Relaxed surfaces of AgBi3 (Imm2)

Miller indices refer to the conventional cell with roughly a = 3.4 Å, b = 12.5 Å, c = 5.6 Å. A slab's termination, or an adsorbate's site, needn't be the most stable one. Unless it was free, the lattice is the bulk crystal's, which may come from another functional.

A (010) slab (2 Ag and 6 Bi atoms), relaxed in RPBE with the first 2 atoms held:
8
Lattice="3.3576 0 0 0 5.4489 0 0 0 25.6709" pbc="T T F"
Bi 0 3.458 12.153
Bi 1.679 0.734 13.518
Bi 0 4.219 7.159
Ag 1.679 3.086 9.43
Bi 0 0.487 9.739
Bi 1.679 3.212 15.932
Ag 0 0.361 16.241
Bi 1.679 1.495 18.512

A (010) slab with CO added as an adsorbate (4 Ag, 12 Bi, 1 C and 1 O atoms), relaxed in RPBE with the first 10 atoms held:
18
Lattice="3.3576 5.4489 0 -3.3576 5.4489 0 0 0 25.6709" pbc="T T F"
Bi 0 4.219 5.909
Bi 0 9.668 5.909
Ag -1.679 3.086 8.18
Ag 1.679 3.086 8.18
Bi 0 0.487 8.489
Bi 0 5.936 8.489
Bi 0 3.458 10.903
Bi 0 8.907 10.903
Bi -1.679 6.183 12.268
Bi 1.679 6.183 12.268
Bi 1.728 3.319 14.623
Bi -1.711 3.144 14.754
Ag 0.146 0.393 15.008
Ag -0.124 5.82 15.079
Bi 1.809 6.855 17.294
Bi -1.772 7.235 17.288
C -0.939 7.137 21.785
O 0.039 7.398 22.309

A (010) slab (4 Ag and 12 Bi atoms), relaxed in RPBE with the first 10 atoms held:
16
Lattice="3.3576 5.4489 0 -3.3576 5.4489 0 0 0 25.6709" pbc="T T F"
Bi 0 4.219 5.909
Bi 0 9.668 5.909
Ag -1.679 3.086 8.18
Ag 1.679 3.086 8.18
Bi 0 0.487 8.489
Bi 0 5.936 8.489
Bi 0 3.458 10.903
Bi 0 8.907 10.903
Bi -1.679 6.183 12.268
Bi 1.679 6.183 12.268
Bi 1.728 3.319 14.623
Bi -1.711 3.144 14.754
Ag 0.146 0.393 15.008
Ag -0.124 5.82 15.079
Bi 1.809 6.855 17.294
Bi -1.772 7.235 17.288
